Relaxed surfaces of SrCdSiSe4 (Ama2)

Miller indices refer to the conventional cell with roughly a = 10.8 Å, b = 10.7 Å, c = 6.6 Å. A slab's termination, or an adsorbate's site, needn't be the most stable one. Unless it was free, the lattice is the bulk crystal's, which may come from another functional.

A (110) slab (6 Cd, 24 Se, 6 Si and 6 Sr atoms), relaxed in r2SCAN with the first 14 atoms held:
42
Lattice="6.665 0 0 0 15.2573 0 0 0 25.947" pbc="T T F"
Se 5.37 10.408 11.514
Se 1.62 12.926 11.579
Se 1.271 5.073 11.807
Se 5.37 2.447 11.851
Cd 3.755 4.57 12.317
Si 0.065 11.776 12.746
Sr 3.318 0.108 12.974
Sr 6.65 7.737 12.974
Si 0.065 3.698 13.201
Cd 3.755 10.904 13.63
Se 1.271 10.401 14.14
Se 5.37 13.027 14.096
Se 1.62 2.548 14.368
Se 5.37 5.066 14.433
Se 2.391 14.068 7.623
Se 5.245 1.374 7.748
Se 4.403 8.881 7.821
Se 1.774 6.158 7.935
Cd 6.583 7.853 8.827
Si 3.684 0.197 8.912
Cd 0.39 15.03 9.103
Si 3.169 7.489 9.161
Sr 0.088 3.674 9.303
Sr 3.317 11.576 9.415
Se 2.233 1.488 10.174
Se 4.778 6.321 10.373
Se 1.833 8.851 10.446
Se 4.879 14.127 10.363
Se 1.833 6.623 15.501
Se 4.879 1.348 15.584
Se 4.778 9.153 15.574
Se 2.233 13.987 15.773
Sr 3.317 3.898 16.532
Sr 0.088 11.8 16.644
Cd 0.39 0.444 16.844
Si 3.169 7.985 16.786
Si 3.684 0.02 17.035
Cd 6.583 7.622 17.12
Se 1.774 9.316 18.012
Se 4.403 6.593 18.126
Se 5.245 14.101 18.199
Se 2.391 1.406 18.324

A (100) slab (4 Cd, 16 Se, 4 Si and 4 Sr atoms), relaxed in r2SCAN:
28
Lattice="6.665 0 0 0 10.7116 0 0 0 26.265" pbc="T T F"
Sr 6.524 10.534 8.436
Se 5.498 2.741 8.494
Se 2.028 8.406 8.511
Se 4.584 6.442 10.146
Se 1.714 4.536 10.202
Cd 0.455 6.915 10.314
Cd 3.762 1.961 10.391
Si 0.126 2.962 10.386
Si 3.339 8.339 10.399
Se 1.362 1.034 10.646
Se 4.771 10.06 10.759
Se 5.42 2.985 12.219
Se 1.938 8.136 12.197
Sr 3.362 5.376 12.907
Sr 0.03 10.692 13.358
Se 2.088 2.37 14.046
Se 5.27 7.931 14.068
Se 1.439 6.007 15.506
Se 4.695 4.322 15.619
Si 3.459 2.394 15.879
Cd 0.429 3.394 15.874
Si 0.006 7.729 15.866
Cd 3.787 9.153 15.951
Se 5.047 0.82 16.063
Se 1.251 9.626 16.119
Se 2.165 2.614 17.771
Sr 3.191 5.533 17.829
Se 5.361 7.661 17.754

A (110) slab (10 Cd, 40 Se, 10 Si and 10 Sr atoms), relaxed in r2SCAN with the first 26 atoms held:
70
Lattice="6.665 0 0 0 15.2573 0 0 0 33.5749" pbc="T T F"
Si 0.065 3.698 13.201
Cd 3.755 10.904 13.63
Se 1.271 10.401 14.14
Se 5.37 13.027 14.096
Se 1.62 2.548 14.368
Se 5.37 5.066 14.433
Se 2.038 6.648 15.328
Se 4.953 9.166 15.393
Se 4.603 1.313 15.62
Se 2.038 13.944 15.665
Cd 0.423 0.81 16.131
Si 3.397 8.016 16.56
Sr 3.318 3.977 16.787
Sr 6.65 11.606 16.787
Si 3.397 15.195 17.015
Cd 0.423 7.144 17.444
Se 2.038 9.267 17.91
Se 4.603 6.641 17.954
Se 2.038 1.306 18.247
Se 4.953 14.045 18.182
Se 5.37 2.888 19.142
Se 1.62 5.406 19.207
Se 1.271 12.81 19.434
Se 5.37 10.184 19.479
Cd 3.755 12.307 19.945
Si 0.065 4.256 20.373
Se 2.386 14.056 7.618
Se 5.224 1.392 7.731
Se 4.392 8.862 7.824
Se 1.752 6.149 7.943
Si 3.674 0.197 8.894
Cd 6.567 7.849 8.856
Cd 0.38 15.052 9.054
Si 3.159 7.472 9.167
Sr 0.07 3.689 9.298
Sr 3.334 11.549 9.45
Se 2.226 1.49 10.163
Se 4.887 14.129 10.33
Se 4.759 6.294 10.38
Se 1.83 8.837 10.457
Se 5.389 10.379 11.545
Se 1.576 12.993 11.551
Se 1.251 5.1 11.81
Se 5.371 2.445 11.86
Cd 3.728 4.529 12.344
Si 0.105 11.808 12.739
Sr 3.338 0.024 12.907
Sr 6.635 7.755 13.005
Sr 6.635 0.199 20.57
Sr 3.338 7.93 20.667
Si 0.105 11.403 20.836
Cd 3.728 3.425 21.231
Se 5.371 5.509 21.715
Se 1.251 2.854 21.765
Se 1.576 10.218 22.024
Se 5.389 12.832 22.03
Se 1.83 14.375 23.118
Se 4.759 1.66 23.195
Se 4.887 9.083 23.245
Se 2.226 6.464 23.412
Sr 3.334 11.663 24.125
Sr 0.07 4.265 24.277
Si 3.159 0.482 24.408
Cd 0.38 8.16 24.521
Cd 6.567 0.105 24.719
Si 3.674 7.757 24.681
Se 1.752 1.805 25.632
Se 5.224 6.562 25.844
Se 4.392 14.349 25.75
Se 2.386 9.156 25.957
